Relaxed surfaces of FeAl4Mn2Si2 (I4/mmm)

Miller indices refer to the conventional cell with roughly a = 3.0 Å, c = 24.1 Å. A slab's termination, or an adsorbate's site, needn't be the most stable one. Unless it was free, the lattice is the bulk crystal's, which may come from another functional.

A (001) slab (4 Al, 1 Fe, 2 Mn and 2 Si atoms), relaxed in r2SCAN with the first 3 atoms held:
9
Lattice="2.9881 0 0 0 2.9881 0 0 0 24.8535" pbc="T T F"
Si 1.494 1.494 11.003
Mn 0 0 12.11
Al 1.494 1.494 13.507
Al 0 0 7.138
Mn 1.494 1.494 8.546
Si 0 0 9.646
Al 0 0 15.136
Fe 1.494 1.494 16.446
Al 0 0 17.702

A (110) slab (20 Al, 5 Fe, 10 Mn and 10 Si atoms), relaxed in r2SCAN:
45
Lattice="4.2258 0 0 -2.1129 12.1983 0 0 0 22.7315" pbc="T T F"
Al 2.113 1.31 7.092
Al 0 2.876 7.116
Si 0 5.436 7.134
Si 2.113 6.762 7.134
Al 2.113 9.323 7.116
Al 0 10.889 7.092
Fe 0 0 7.218
Mn 2.113 4.297 7.188
Mn 0 7.901 7.188
Si 2.113 5.423 9.246
Si 0 6.775 9.246
Fe 2.113 0 9.266
Al 0 1.28 9.263
Al 2.113 2.916 9.253
Mn 0 4.327 9.261
Mn 2.113 7.872 9.261
Al 0 9.282 9.253
Al 2.113 10.919 9.263
Fe 0 0 11.366
Al 2.113 1.284 11.366
Al 0.001 2.917 11.366
Mn 2.113 4.311 11.366
Si 0 5.426 11.366
Si 2.113 6.773 11.366
Mn 0 7.887 11.366
Al 2.112 9.281 11.366
Al 0 10.914 11.366
Fe 2.113 0 13.466
Al 0 1.28 13.468
Al 2.113 2.916 13.478
Mn 0 4.327 13.471
Si 2.113 5.423 13.486
Si 0 6.775 13.486
Mn 2.113 7.872 13.471
Al 0 9.282 13.478
Al 2.113 10.919 13.468
Fe 0 0 15.514
Mn 2.113 4.297 15.544
Mn 0 7.901 15.544
Al 2.113 1.31 15.639
Al 0 2.876 15.616
Si 0 5.436 15.598
Si 2.113 6.762 15.598
Al 2.113 9.323 15.616
Al 0 10.889 15.639

A (107) slab (20 Al, 5 Fe, 10 Mn and 10 Si atoms), relaxed in r2SCAN:
45
Lattice="2.9881 0 0 -1.494 16.0678 0 0 0 25.3726" pbc="T T F"
Si 0 4.179 7.229
Mn 1.494 2.402 7.619
Al 0 0.344 7.742
Al 0 14.033 7.713
Fe 1.494 12.258 8.293
Al 1.494 7.876 8.376
Al 0 10.287 8.427
Mn 0 5.986 8.82
Si 1.494 4.225 9.171
Si 0 2.209 9.424
Mn 1.494 0.386 9.822
Al 1.494 14.393 9.979
Al 0 12.192 10.169
Fe 1.494 10.242 10.415
Al 0 8.278 10.655
Al 1.494 6.081 10.832
Mn 0 4.041 11.044
Si 1.494 2.225 11.444
Si 0 0.214 11.672
Mn 0 14.475 12.067
Al 1.494 12.44 12.32
Al 0 10.215 12.368
Fe 1.494 8.288 12.686
Al 0 6.362 13.004
Al 1.494 4.136 13.053
Mn 0 2.102 13.306
Si 1.494 0.295 13.7
Si 1.494 14.352 13.929
Mn 0 12.536 14.329
Al 1.494 10.496 14.541
Al 0 8.299 14.718
Fe 1.494 6.335 14.957
Al 0 4.385 15.204
Al 1.494 2.183 15.394
Mn 0 0.123 15.551
Si 0 14.368 15.948
Si 1.494 12.351 16.201
Mn 0 10.591 16.552
Al 0 6.29 16.946
Al 1.494 8.701 16.997
Fe 1.494 4.319 17.08
Al 1.494 0.165 17.63
Al 0 2.543 17.66
Mn 1.494 14.175 17.754
Si 0 12.397 18.144

A (109) slab (24 Al, 6 Fe, 12 Mn and 12 Si atoms), relaxed in r2SCAN with the first 27 atoms held:
54
Lattice="2.9881 0 0 -1.494 18.1549 0 0 0 26.3753" pbc="T T F"
Mn 1.494 14.601 11.02
Al 0 16.646 11.052
Fe 1.494 2.663 11.203
Al 0 4.637 11.155
Si 1.494 10.731 11.202
Si 0 12.751 11.205
Al 0 0.69 11.251
Al 1.494 6.835 11.355
Mn 0 8.881 11.386
Mn 1.494 12.388 13.028
Al 0 14.433 13.059
Fe 1.494 0.45 13.211
Al 0 2.424 13.163
Si 1.494 8.518 13.21
Si 0 10.538 13.212
Al 1.494 16.632 13.259
Al 1.494 4.622 13.363
Mn 0 6.668 13.394
Mn 1.494 10.175 15.036
Al 0 12.22 15.067
Al 0 0.211 15.171
Si 1.494 6.305 15.217
Si 0 8.325 15.22
Fe 0 16.392 15.219
Al 1.494 14.418 15.267
Al 1.494 2.409 15.37
Mn 0 4.455 15.402
Al 0 8.945 6.999
Al 0 5.191 7.302
Al 1.494 11.322 7.303
Si 1.494 15.191 7.254
Fe 1.494 7.112 7.374
Mn 0 13.377 7.428
Al 1.494 0.577 8.926
Mn 1.494 16.787 9.056
Al 0 2.914 9.204
Al 0 6.883 9.222
Si 1.494 12.973 9.196
Si 0 15.001 9.186
Fe 1.494 4.914 9.254
Al 1.494 9.072 9.29
Mn 0 11.113 9.382
Mn 1.494 7.923 17.017
Al 0 9.997 17.129
Fe 0 14.152 17.094
Si 1.494 4.046 17.24
Si 0 6.063 17.207
Al 1.494 16.124 17.192
Mn 0 2.269 17.371
Al 1.494 12.301 17.398
Al 1.494 0.33 17.502
Mn 1.494 5.715 18.975
Al 0 7.724 19.064
Si 0 3.897 19.167
